Relaxed surfaces of Pr3Si6N11 (P4bm)

Miller indices refer to the conventional cell with roughly a = 10.1 Å, c = 4.8 Å. A slab's termination, or an adsorbate's site, needn't be the most stable one. Unless it was free, the lattice is the bulk crystal's, which may come from another functional.

A (100) slab (44 N, 12 Pr and 24 Si atoms), relaxed in r2SCAN+rVV10:
80
Lattice="4.8452 0 0 0 10.1104 0 0 0 35.394" pbc="T T F"
N 0.893 8.982 7.697
Pr 0.234 6.963 8.322
Si 2.37 9.341 8.279
N 3.191 3.636 8.586
N 2.863 0.719 8.701
Si 4.702 3.746 9.177
N 3.201 8.099 9.163
Si 2.499 2.272 9.365
N 0.799 2.428 9.516
Pr 4.844 0.129 9.982
N 0.385 5.09 10.031
N 0.952 7.758 10.765
Si 2.668 7.968 10.842
N 3.103 2.006 11.001
Si 0.276 6.24 11.259
N 3.454 6.618 11.655
N 3.183 9.345 11.761
Pr 0.189 3.22 12.02
Si 2.645 0.837 12.185
N 0.933 0.733 12.445
N 0.952 5.835 12.793
Si 2.662 5.864 13.054
Pr 0.115 8.31 13.266
N 3.179 4.27 13.417
N 3.45 1.525 13.628
Si 0.283 1.161 13.989
N 3.186 6.916 14.335
N 0.954 2.696 14.432
Si 2.668 2.92 14.393
Pr 0.05 5.059 15.175
N 0.438 10.082 15.159
N 0.951 7.37 15.932
N 3.197 3.208 15.997
Si 2.664 7.176 15.951
Si 0.288 8.908 16.345
N 3.454 8.56 16.713
N 3.195 5.847 16.945
Pr 0.149 1.82 17.006
Si 2.666 4.248 17.284
N 0.953 4.285 17.509
N 0.953 9.34 17.885
Si 2.666 9.303 18.11
N 3.195 0.792 18.449
Pr 0.149 6.875 18.388
N 3.454 3.505 18.681
Si 0.288 3.853 19.049
Si 2.664 2.12 19.443
N 3.197 8.263 19.397
N 0.951 2.315 19.462
Pr 0.05 0.004 20.219
N 0.438 5.027 20.235
N 0.954 7.751 20.962
Si 2.668 7.975 21.001
N 3.186 1.861 21.059
Si 0.283 6.216 21.405
N 3.45 6.58 21.766
N 3.179 9.325 21.977
Pr 0.115 3.255 22.128
Si 2.662 0.808 22.34
N 0.952 0.78 22.601
N 0.933 5.788 22.949
Si 2.645 5.892 23.209
Pr 0.189 8.275 23.374
N 3.183 4.29 23.633
N 3.454 1.562 23.739
Si 0.276 1.184 24.135
N 3.103 7.061 24.393
N 0.952 2.703 24.629
Si 2.668 2.913 24.552
N 0.385 0.035 25.363
Pr 4.844 5.184 25.412
N 0.799 7.484 25.878
Si 2.499 7.327 26.029
N 3.201 3.044 26.231
Si 4.702 8.802 26.217
N 2.863 5.774 26.693
N 3.191 8.692 26.808
Pr 0.234 1.908 27.072
Si 2.37 4.286 27.115
N 0.893 3.927 27.697

A (100) slab (66 N, 18 Pr and 36 Si atoms), relaxed in r2SCAN+rVV10 with the first 50 atoms held:
120
Lattice="4.8452 0 0 0 10.1104 0 0 0 45.5044" pbc="T T F"
N 3.409 8.567 16.713
Pr 0.1 1.836 17.005
N 3.146 5.866 16.981
Si 2.619 4.263 17.288
N 0.906 4.296 17.504
N 0.906 9.351 17.89
Si 2.619 9.318 18.106
N 3.146 0.811 18.413
Pr 0.1 6.891 18.389
N 3.409 3.512 18.681
Si 0.243 3.873 19.042
Si 2.619 2.119 19.432
N 3.146 8.299 19.413
N 0.906 2.334 19.465
Pr 0.004 0 20.225
N 0.393 5.055 20.225
N 3.146 1.811 21.036
N 0.906 7.776 20.984
Si 2.619 7.992 21.017
Si 0.243 6.238 21.407
N 3.409 6.599 21.768
N 3.146 9.299 22.036
Pr 0.1 3.219 22.061
Si 2.619 0.792 22.343
N 0.906 0.76 22.559
N 0.906 5.815 22.946
Si 2.619 5.848 23.161
Pr 0.1 8.275 23.444
N 3.146 4.244 23.469
N 3.409 1.544 23.736
Si 0.243 1.183 24.097
N 0.906 2.721 24.52
Si 2.619 2.937 24.488
N 3.146 6.866 24.469
N 0.393 0 25.28
Pr 0.004 5.055 25.28
N 0.906 7.389 26.039
N 3.146 3.244 26.091
Si 2.619 7.174 26.072
Si 0.243 8.928 26.462
N 3.409 8.567 26.823
Pr 0.1 1.836 27.116
N 3.146 5.866 27.091
Si 2.619 4.263 27.398
N 0.906 4.296 27.614
N 0.906 9.351 28.001
Si 2.619 9.318 28.216
N 3.146 0.811 28.524
Pr 0.1 6.891 28.499
N 3.409 3.512 28.791
N 0.857 8.986 7.695
Pr 0.194 6.97 8.325
Si 2.332 9.346 8.281
N 3.153 3.643 8.587
N 2.826 0.725 8.702
Si 4.664 3.754 9.179
N 3.163 8.107 9.169
Si 2.461 2.278 9.366
N 0.761 2.436 9.517
Pr 4.805 0.136 9.987
N 0.343 5.098 10.037
N 0.91 7.766 10.77
Si 2.627 7.977 10.848
N 3.066 2.011 11.002
Si 0.234 6.248 11.263
N 3.413 6.627 11.662
N 3.142 9.352 11.769
Pr 0.149 3.23 12.022
Si 2.604 0.845 12.189
N 0.892 0.742 12.447
N 0.91 5.844 12.798
Si 2.619 5.87 13.058
Pr 0.071 8.317 13.274
N 3.138 4.276 13.409
N 3.408 1.535 13.632
Si 0.241 1.171 13.991
N 3.142 6.912 14.347
N 0.912 2.706 14.434
Si 2.625 2.933 14.392
Pr 0.003 5.069 15.178
N 0.395 10.092 15.161
N 0.906 7.38 15.936
N 3.154 3.236 15.993
Si 2.618 7.181 15.962
Si 0.243 8.92 16.349
Si 0.243 3.865 29.156
Si 2.618 2.126 29.543
N 3.154 8.292 29.512
N 0.906 2.325 29.569
Pr 0.003 0.014 30.326
N 0.395 5.037 30.344
N 0.912 7.761 31.071
Si 2.625 7.988 31.112
N 3.142 1.857 31.157
Si 0.241 6.226 31.514
N 3.408 6.59 31.873
N 3.138 9.331 32.095
Pr 0.071 3.262 32.231
Si 2.619 0.815 32.446
N 0.91 0.789 32.706
N 0.892 5.797 33.057
Si 2.604 5.9 33.316
Pr 0.149 8.285 33.482
N 3.142 4.297 33.736
N 3.413 1.572 33.842
Si 0.234 1.193 34.241
N 3.066 7.066 34.503
N 0.91 2.711 34.735
Si 2.627 2.922 34.657
N 0.343 0.043 35.468
Pr 4.805 5.191 35.517
N 0.761 7.492 35.988
Si 2.461 7.334 36.139
N 3.163 3.052 36.336
Si 4.664 8.809 36.325
N 2.826 5.78 36.803
N 3.153 8.698 36.918
Pr 0.194 1.915 37.179
Si 2.332 4.291 37.224
N 0.857 3.931 37.809
